Relaxed point defects in Nd2As4O9 (P-1)

Each is one defect in a periodic cell, named by the atoms that it adds and removes. Nearby atoms may have rearranged, and its site needn't be the most stable one. Unless it was free, the lattice is the bulk crystal's, which may come from another functional.

As in place of one O atom (As25Nd12O53, charge -2, atomic moments summing to 0.6 μB), loosely relaxed in r2SCAN:
90
Lattice="-2.6585 -5.751 -9.2656 -8.8332 7.4387 0.0516 0.4095 9.1345 -9.2496" pbc="T T T"
As -8.561 8.762 -17.716
O -1.892 4.595 -16.259
O -8.839 9.142 -16.058
As -5.715 7.126 -15.889
As -5.339 3.871 -15.69
O -2.438 0.814 -15.443
O -4.78 5.664 -15.206
Nd -9.365 6.879 -14.958
O -4.073 3.003 -14.895
Nd -10.503 10.332 -14.607
O -6.76 7.327 -14.456
O -6.412 3.855 -14.266
O -8.3 11.276 -14.327
O -8.79 5.139 -13.343
O -1.843 5.113 -13.298
O -9.135 8.604 -13.335
Nd -6.921 9.595 -13.05
O -4.565 9.476 -12.871
Nd -5.046 2.109 -12.805
Nd -8.072 13.091 -12.844
Nd -6.193 5.637 -12.738
O -3.888 6.744 -12.696
O -2.649 1.968 -12.617
O -10.781 6.753 -12.565
O -6.18 11.737 -12.26
O -4.273 4.297 -12.191
As -3.284 8.587 -12.133
As -9.873 5.246 -11.906
As -2.942 5.363 -11.899
As -10.211 8.428 -11.917
O -8.644 10.733 -11.633
O -6.725 3.38 -11.519
O -6.87 7.742 -11.532
O -4.742 0.397 -11.142
O -4.735 -2.315 -10.362
O -6.509 5.582 -10.294
O -8.354 12.923 -10.345
As -8.994 11.227 -10.019
As -7.202 3.904 -9.928
As -0.134 7.169 -9.919
As -7.033 7.297 -9.848
As -2.54 -1.009 -9.352
As -4.821 0.006 -9.396
O -7.375 15.209 -9.255
O -5.473 7.902 -9.242
O -7.613 10.523 -9.08
O -5.964 3.232 -8.841
As -10.971 3.287 -8.651
As -5.95 11.079 -8.656
As -4.15 3.303 -8.627
O -4.13 1.428 -8.439
As -4.02 7.094 -8.425
O -2.769 -2.474 -8.25
O -6.481 12.781 -8.166
O -4.597 5.481 -8.132
As -1.418 -0.02 -7.475
O -5.951 10.607 -6.979
O -4.052 3.343 -6.865
As -8.291 5.71 -6.772
O -4.286 7.593 -6.75
As -7.59 2.442 -6.479
As -0.752 2.467 -6.487
O -4.718 -1.006 -6.358
As -1.214 5.633 -6.436
O -6.906 6.638 -6.287
O -6.377 1.326 -5.875
O -0.213 4.146 -5.881
Nd -4.058 1.233 -5.766
Nd -4.933 5.243 -5.769
Nd -2.921 -2.445 -5.739
O -6.988 3.966 -5.727
O -8.286 9.023 -5.701
Nd -5.961 8.725 -5.454
O -9.24 5.586 -5.249
O -1.877 2.233 -5.121
O -2.175 5.754 -4.953
O -2.669 -0.532 -4.352
O -4.178 3.633 -3.957
O -4.622 6.95 -4.026
Nd -9.336 7.877 -3.774
O -6.991 7.763 -3.414
Nd -1.754 3.941 -3.349
O -6.306 5.135 -3.15
O -8.625 10.04 -2.981
As -5.28 3.651 -2.576
As -5.734 6.85 -2.638
O -2.314 1.335 -2.515
O -9.279 5.973 -2.284
As -2.536 1.782 -0.817
O -1.003 0.984 -0.141

As in place of one O atom (As25Nd12O53, charge -4, atomic moments summing to 0.6 μB), loosely relaxed in r2SCAN:
90
Lattice="-2.6585 -5.751 -9.2656 -8.8332 7.4387 0.0516 0.4095 9.1345 -9.2496" pbc="T T T"
As -8.454 8.762 -17.736
O -1.686 4.696 -16.246
O -8.83 9.175 -16.113
As -5.738 7.134 -15.825
As -5.368 3.921 -15.665
O -2.428 0.839 -15.543
O -4.91 5.666 -15.017
Nd -9.368 6.89 -14.959
O -4.056 3.06 -14.935
Nd -2.59 6.68 -14.93
Nd -10.488 10.377 -14.686
O -6.875 7.32 -14.447
O -8.288 11.283 -14.291
O -6.419 3.78 -14.228
O -8.774 5.126 -13.372
O -9.129 8.667 -13.425
O -1.839 5.068 -13.261
Nd -6.908 9.597 -13.028
Nd -5.038 2.092 -12.832
Nd -8.054 13.094 -12.821
O -2.654 1.95 -12.687
Nd -6.182 5.618 -12.74
O -4.547 9.541 -12.741
O -3.901 6.692 -12.634
O -10.712 6.778 -12.604
O -4.281 4.242 -12.159
O -6.159 11.742 -12.219
As -10.171 8.48 -11.968
As -3.228 8.68 -12.026
As -9.864 5.224 -11.937
As -2.955 5.333 -11.873
O -8.594 10.729 -11.592
O -6.73 3.353 -11.511
O -6.935 7.708 -11.54
O -4.769 0.336 -11.207
O -4.646 -2.303 -10.591
O -6.533 5.562 -10.282
O -8.375 12.922 -10.312
As -8.992 11.225 -9.993
As -7.219 3.875 -9.923
As -7.071 7.271 -9.849
As -8.87 14.657 -9.834
As -2.164 -0.601 -9.536
As -4.611 -0.268 -9.505
O -7.187 15.165 -9.42
O -5.515 7.907 -9.268
O -7.613 10.552 -9.022
O -5.989 3.226 -8.821
As -5.922 11.063 -8.654
As -2.377 -3.682 -8.598
As -4.172 3.06 -8.638
As -4.012 7.15 -8.461
O -4.324 1.298 -8.327
O -4.489 5.52 -8.183
O -6.393 12.782 -8.175
O -3.698 -2.753 -7.949
As -1.571 -0.19 -7.33
O -5.908 10.605 -6.977
O -4.061 3.303 -6.891
As -8.382 5.764 -6.75
O -4.297 7.651 -6.79
As -0.764 2.395 -6.555
As -1.178 5.609 -6.525
As -7.566 2.471 -6.432
O -6.904 6.646 -6.354
O -4.834 -0.985 -6.094
O -0.239 4.162 -5.851
Nd -4.937 5.243 -5.863
O -6.389 1.309 -5.823
Nd -4.075 1.219 -5.709
O -8.279 9.026 -5.714
O -6.919 3.936 -5.638
Nd -5.98 8.703 -5.468
O -1.871 2.192 -5.148
O -9.147 5.649 -5.115
O -2.198 5.813 -5.077
O -2.68 -0.52 -4.283
O -4.623 6.917 -4.064
O -4.168 3.628 -4.018
Nd -9.332 7.863 -3.761
Nd -1.707 3.996 -3.536
O -6.977 7.748 -3.408
O -6.284 5.125 -3.115
O -8.628 10.063 -3.068
As -5.229 3.643 -2.602
As -5.702 6.837 -2.649
O -2.399 1.23 -2.478
O -9.284 5.967 -2.261
As -2.415 1.836 -0.782
O -0.823 1.011 -0.371

As in place of one Nd atom (As25Nd11O54, charge +2), loosely relaxed in r2SCAN:
90
Lattice="-2.6585 -5.751 -9.2656 -8.8332 7.4387 0.0516 0.4095 9.1345 -9.2496" pbc="T T T"
O -2.295 4.726 -16.229
As -5.349 3.98 -15.662
As -5.813 7.18 -15.748
O -2.458 0.924 -15.384
O -4.89 5.654 -15.037
Nd -2.547 6.751 -14.889
O -4.138 2.876 -14.843
Nd -9.408 6.818 -14.765
As -2.375 2.603 -14.608
O -6.918 7.347 -14.355
O -6.459 3.758 -14.318
O -8.429 11.241 -14.181
O -9.19 8.592 -13.261
O -8.831 5.108 -13.234
O -1.915 5.328 -13.013
O -2.818 1.896 -12.907
Nd -7.028 9.53 -12.772
Nd -5.267 2.115 -12.736
Nd -6.333 5.599 -12.701
O -4.686 9.45 -12.637
Nd -8.352 13.021 -12.605
O -10.859 6.766 -12.486
O -4.067 6.805 -12.448
O -6.296 11.74 -12.392
O -4.383 4.291 -12.301
As -10.341 8.487 -11.942
As -3.417 8.504 -11.923
As -9.948 5.217 -11.835
As -3.123 5.352 -11.734
O -6.974 3.334 -11.591
O -5.092 0.18 -11.422
O -7.09 7.611 -11.371
O -8.637 10.775 -11.355
O -4.506 -2.01 -10.311
O -6.501 5.417 -10.238
O -8.412 13.039 -10.15
As -6.965 3.674 -9.888
O -3.332 -4.416 -9.666
As -5.019 -0.338 -9.747
As -6.938 7.12 -9.706
As -8.945 11.317 -9.744
As -8.802 14.805 -9.75
O -5.3 2.992 -9.593
O -5.225 7.644 -9.492
O -3.367 0.245 -9.382
O -7.444 10.847 -8.851
As -8.662 -0.136 -8.72
As -3.859 3.52 -8.65
As -3.875 7 -8.502
As -5.807 11.449 -8.477
As -1.996 -0.475 -8.437
As -10.884 3.529 -8.44
O -4.418 5.246 -8.231
O -2.647 -2.166 -8.124
O -6.245 13.264 -7.826
O -8.801 1.232 -7.468
O -4.241 3.035 -7.017
O -4.387 7.412 -6.893
O -5.776 10.801 -6.868
O -2.358 0.022 -6.814
As -8.28 5.455 -6.7
As -0.806 2.333 -6.567
O -7.338 3.676 -6.643
As -1.209 5.576 -6.562
As -7.854 2.066 -6.285
O -6.839 6.263 -6.221
O -4.841 -1.003 -6.122
O -0.209 4.142 -6.005
O -6.529 1.122 -5.876
Nd -4.817 5.139 -5.801
O -8.337 8.855 -5.846
Nd -4.073 1.178 -5.473
Nd -6.01 8.622 -5.546
O -1.873 2.207 -5.154
O -9.23 5.391 -5.222
O -2.298 5.641 -5.19
O -4.699 6.922 -4.174
O -2.757 -0.521 -4.11
O -4.268 3.472 -4.099
Nd -0.576 0.46 -3.774
Nd -1.761 3.914 -3.49
O -7.056 7.712 -3.549
O -6.368 5.051 -3.432
O -8.639 10.048 -3.102
As -5.832 6.749 -2.794
As -5.38 3.622 -2.713
O -2.302 1.667 -2.441
O -9.295 6.043 -2.19
As -2.322 1.987 -0.733
O -7.461 6.138 -0.271

As in place of one Nd atom (As25Nd11O54, charge +1, atomic moments summing to 0.8 μB), loosely relaxed in r2SCAN:
90
Lattice="-2.6585 -5.751 -9.2656 -8.8332 7.4387 0.0516 0.4095 9.1345 -9.2496" pbc="T T T"
As -8.295 8.807 -17.894
O -8.503 9.6 -16.324
O -2.287 4.75 -16.231
As -5.807 7.169 -15.792
As -5.343 3.981 -15.666
O -2.464 0.924 -15.411
O -4.87 5.666 -15.063
O -4.122 2.89 -14.854
Nd -9.38 6.84 -14.863
As -2.348 2.601 -14.637
O -6.911 7.325 -14.402
O -6.441 3.781 -14.309
O -8.435 11.227 -14.244
O -8.832 5.148 -13.273
O -9.192 8.553 -13.295
O -1.914 5.367 -13.067
O -2.798 1.914 -12.929
Nd -7.053 9.561 -12.878
Nd -5.254 2.125 -12.75
Nd -6.324 5.626 -12.71
O -4.708 9.465 -12.658
Nd -8.307 13.035 -12.724
O -10.888 6.771 -12.514
O -4.077 6.823 -12.45
O -4.369 4.306 -12.304
O -6.308 11.74 -12.318
As -10.331 8.48 -11.971
As -9.96 5.241 -11.883
As -3.443 8.531 -11.928
As -3.098 5.374 -11.768
O -6.952 3.361 -11.568
O -8.71 10.733 -11.479
O -5.067 0.207 -11.41
O -7.055 7.647 -11.411
O -4.505 -1.998 -10.308
O -8.398 12.967 -10.253
O -6.477 5.467 -10.248
As -6.942 3.733 -9.874
As -8.985 11.265 -9.861
As -8.785 14.721 -9.785
O -3.237 -4.371 -9.694
As -4.966 -0.31 -9.739
As -6.976 7.173 -9.738
O -5.293 3.037 -9.55
O -3.28 0.229 -9.441
O -5.293 7.728 -9.402
O -7.52 10.655 -8.981
As -3.862 3.615 -8.62
As -5.879 11.226 -8.562
As -3.916 7.038 -8.47
As -1.938 -0.444 -8.427
As -10.823 3.525 -8.424
O -4.503 5.3 -8.194
O -2.558 -2.157 -8.143
O -6.35 12.977 -7.998
O -4.212 3.096 -6.995
O -5.877 10.669 -6.913
O -2.4 0.036 -6.827
O -4.339 7.452 -6.841
As -0.818 2.348 -6.561
As -8.185 5.451 -6.623
As -1.234 5.586 -6.547
As -7.881 2.084 -6.407
O -4.855 -0.987 -6.162
O -6.822 6.444 -6.204
O -7.237 3.924 -6.097
O -0.22 4.154 -6.018
O -6.501 1.246 -5.839
O -8.358 8.876 -5.826
Nd -2.937 -2.325 -5.667
Nd -4.899 5.152 -5.735
Nd -4.104 1.21 -5.481
Nd -6.024 8.645 -5.51
O -9.249 5.563 -5.194
O -1.892 2.221 -5.149
O -2.286 5.666 -5.149
O -2.782 -0.491 -4.111
O -4.275 3.473 -4.065
O -4.693 6.94 -4.126
Nd -0.568 0.432 -3.784
Nd -1.768 3.917 -3.485
O -7.052 7.736 -3.479
O -6.348 5.075 -3.375
O -8.643 10.055 -3.141
As -5.383 3.62 -2.67
As -5.82 6.775 -2.733
O -2.283 1.655 -2.411
O -9.298 6.018 -2.21
As -2.256 1.987 -0.709
O -7.461 6.043 -0.275
